Relaxed structures from a DFT study of TaCl5 adsorbed on bare Cu(111)

They can include metastable forms and reference structures, such as a clean host or a free molecule. Learned potentials proposed many of the starting structures, and made any amorphous part.

A slab (5 Cl, 64 Cu and 1 Ta atoms), relaxed in rev-vdW-DF2 with the first 32 atoms held:
70
Lattice="10.204 0 0 -5.102 8.8369 0 0 0 27.3591" pbc="T T F"
Cu 0 1.473 5.066
Cu 2.551 1.473 5.066
Cu 5.102 1.473 5.066
Cu 7.653 1.473 5.066
Cu -1.276 3.682 5.066
Cu 1.276 3.682 5.066
Cu 3.826 3.682 5.066
Cu 6.378 3.682 5.066
Cu -2.551 5.891 5.066
Cu 0 5.891 5.066
Cu 2.551 5.891 5.066
Cu 5.102 5.891 5.066
Cu -3.826 8.1 5.066
Cu -1.276 8.1 5.066
Cu 1.276 8.1 5.066
Cu 3.826 8.1 5.066
Cu 1.276 0.737 7.15
Cu 3.826 0.737 7.15
Cu 6.378 0.737 7.15
Cu 8.928 0.737 7.15
Cu 0 2.946 7.15
Cu 2.551 2.946 7.15
Cu 5.102 2.946 7.15
Cu 7.653 2.946 7.15
Cu -1.276 5.155 7.15
Cu 1.276 5.155 7.15
Cu 3.826 5.155 7.15
Cu 6.378 5.155 7.15
Cu -2.551 7.364 7.15
Cu 0 7.364 7.15
Cu 2.552 7.364 7.15
Cu 5.102 7.364 7.15
Cu 2.515 0.022 9.202
Cu 5.087 0.009 9.23
Cu 7.605 0.007 9.23
Cu 10.165 0.022 9.195
Cu 1.239 2.245 9.236
Cu 3.795 2.227 9.205
Cu 6.349 2.233 9.205
Cu 8.887 2.239 9.226
Cu -0.033 4.407 9.226
Cu 2.507 4.433 9.218
Cu 5.074 4.441 9.201
Cu 3.798 6.648 9.201
Cu 6.363 6.641 9.231
Cu -1.323 6.651 9.2
Cu 1.248 6.658 9.202
Cu -2.567 4.449 9.265
Cu 7.587 1.478 11.243
Cu 3.808 3.703 11.249
Cu -0.056 5.901 11.17
Cu 2.541 5.928 11.233
Cu -1.333 8.16 11.233
Cu -0.044 1.48 11.252
Cu 2.511 1.502 11.258
Cu 5.058 1.508 11.264
Cu 6.313 3.702 11.252
Cu 5.057 5.917 11.253
Cu 3.788 8.128 11.26
Cu -3.886 8.155 11.251
Cu -1.327 3.692 11.381
Cu 1.249 3.719 11.362
Cu -2.594 5.949 11.378
Cu 1.219 8.105 11.374
Cl 1.697 4.166 13.725
Ta -0.389 5.38 13.701
Cl 0.787 7.53 13.719
Cl -1.524 3.272 13.776
Cl -2.537 6.461 13.75
Cl -0.288 5.521 16.023

A slab (5 Cl, 64 Cu and 1 Ta atoms), relaxed in vdW-DF2 with the first 32 atoms held:
70
Lattice="10.6168 0 0 -5.3084 9.1944 0 0 0 28.4661" pbc="T T F"
Cu 0 1.533 5.271
Cu 2.655 1.533 5.271
Cu 5.308 1.533 5.271
Cu 7.963 1.533 5.271
Cu -1.327 3.831 5.271
Cu 1.327 3.831 5.271
Cu 3.981 3.831 5.271
Cu 6.636 3.831 5.271
Cu -2.655 6.13 5.271
Cu 0 6.13 5.271
Cu 2.655 6.13 5.271
Cu 5.308 6.13 5.271
Cu -3.981 8.428 5.271
Cu -1.327 8.428 5.271
Cu 1.327 8.428 5.271
Cu 3.981 8.428 5.271
Cu 1.327 0.766 7.439
Cu 3.981 0.766 7.439
Cu 6.636 0.766 7.439
Cu 9.289 0.766 7.439
Cu 0 3.065 7.439
Cu 2.655 3.065 7.439
Cu 5.308 3.065 7.439
Cu 7.963 3.065 7.439
Cu -1.327 5.363 7.439
Cu 1.327 5.363 7.439
Cu 3.981 5.363 7.439
Cu 6.636 5.363 7.439
Cu -2.655 7.662 7.439
Cu 0 7.662 7.439
Cu 2.655 7.662 7.439
Cu 5.308 7.662 7.439
Cu 2.63 0.013 9.589
Cu 5.284 0.013 9.593
Cu 7.936 0.014 9.591
Cu 10.591 0.015 9.582
Cu 1.302 2.31 9.584
Cu 3.956 2.312 9.584
Cu 6.61 2.312 9.585
Cu 9.267 2.313 9.585
Cu -0.025 4.609 9.583
Cu 2.63 4.611 9.586
Cu 5.284 4.611 9.587
Cu 7.939 4.61 9.587
Cu -1.355 6.912 9.583
Cu 1.307 6.913 9.587
Cu 3.956 6.909 9.59
Cu 6.608 6.911 9.584
Cu -0.026 1.546 11.741
Cu 2.628 1.547 11.739
Cu 5.281 1.552 11.735
Cu 7.941 1.554 11.73
Cu -1.352 3.846 11.74
Cu 1.304 3.837 11.728
Cu 3.96 3.841 11.736
Cu 6.609 3.845 11.743
Cu -2.688 6.142 11.726
Cu -0.022 6.149 11.716
Cu 2.631 6.139 11.74
Cu 5.282 6.143 11.742
Cu -4.014 8.443 11.736
Cu -1.36 8.441 11.743
Cu 1.303 8.443 11.749
Cu 3.962 8.443 11.736
Cl 1.486 8.73 14.954
Cl -0.906 4.795 15.095
Cl 2.275 5.568 15.086
Cl -1.687 7.974 15.065
Ta 0.295 6.776 15.579
Cl 0.321 6.839 17.862

The free adsorbate (5 Cl and 1 Ta atoms), relaxed in rev-vdW-DF2:
6
pbc="F F F"
Ta 0 -0.001 0.001
Cl 2.226 0.384 -0.292
Cl -1.485 0.702 -1.577
Cl -0.741 -1.083 1.864
Cl -0.206 2.04 1.104
Cl 0.206 -2.042 -1.1

The free adsorbate (5 Cl and 1 Ta atoms), relaxed in vdW-DF2:
6
pbc="F F F"
Ta 0 0 0
Cl 2.264 0.387 -0.294
Cl -1.512 0.713 -1.601
Cl -0.752 -1.1 1.895
Cl -0.211 2.075 1.121
Cl 0.21 -2.075 -1.122
